Relaxed crystal structures

ZrTe2Br5 (C2/m), relaxed in r2SCAN+D4:
{"group": "C2/m", "cell": {"a": 13.448, "b": 11.349, "c": 9.656, "beta": 130.5}, "sites": [["Zr", "4g", 0, 0.1863, 0], ["Te", "4h", 0, 0.3331, 0.5], ["Te", "4i", 0.435, 0, 0.6299], ["Br", "4i", 0.1628, 0, 0.0806], ["Br", "8j", 0.0899, 0.1661, 0.3352], ["Br", "8j", 0.1786, 0.3309, 0.0974]]}

Al2ZrTe4Br2 (P-3m1), relaxed in r2SCAN+D4:
{"group": "P-3m1", "cell": {"a": 4.07, "c": 20.763}, "sites": [["Zr", "1a", 0, 0, 0], ["Te", "2d", "1/3", "2/3", 0.0835], ["Te", "2d", "1/3", "2/3", 0.4104], ["Al", "2d", "1/3", "2/3", 0.649], ["Br", "2d", "1/3", "2/3", 0.7565]]}

Al2ZrTe4Cl2 (P-3m1), relaxed in r2SCAN+D4:
{"group": "P-3m1", "cell": {"a": 4.061, "c": 20.317}, "sites": [["Zr", "1a", 0, 0, 0], ["Te", "2d", "1/3", "2/3", 0.0855], ["Te", "2d", "1/3", "2/3", 0.4081], ["Al", "2d", "1/3", "2/3", 0.6525], ["Cl", "2d", "1/3", "2/3", 0.7547]]}

Al2Zr3Te8Cl2 (P-3m1), relaxed in r2SCAN+D4:
{"group": "P-3m1", "cell": {"a": 4.035, "c": 33.955}, "sites": [["Zr", "1a", 0, 0, 0], ["Zr", "2c", 0, 0, 0.1999], ["Te", "2d", "1/3", "2/3", 0.0515], ["Te", "2d", "1/3", "2/3", 0.8516], ["Te", "2d", "1/3", "2/3", 0.2515], ["Te", "2d", "1/3", "2/3", 0.4451], ["Al", "2d", "1/3", "2/3", 0.5916], ["Cl", "2d", "1/3", "2/3", 0.6527]]}

Al2ZrTe4Cl2 (P-3m1), relaxed in r2SCAN+D4:
{"group": "P-3m1", "cell": {"a": 4.061, "c": 20.03}, "sites": [["Zr", "1a", 0, 0, 0], ["Te", "2d", "1/3", "2/3", 0.0867], ["Te", "2d", "1/3", "2/3", 0.7371], ["Al", "2d", "1/3", "2/3", 0.3245], ["Cl", "2d", "1/3", "2/3", 0.4281]]}

Al2Zr3Te8Cl2 (P-3m1), relaxed in r2SCAN:
{"group": "P-3m1", "cell": {"a": 4.054, "c": 34.87}, "sites": [["Zr", "1a", 0, 0, 0], ["Zr", "2c", 0, 0, 0.1987], ["Te", "2d", "1/3", "2/3", 0.0501], ["Te", "2d", "1/3", "2/3", 0.8513], ["Te", "2d", "1/3", "2/3", 0.2488], ["Te", "2d", "1/3", "2/3", 0.4433], ["Al", "2d", "1/3", "2/3", 0.5923], ["Cl", "2d", "1/3", "2/3", 0.6519]]}
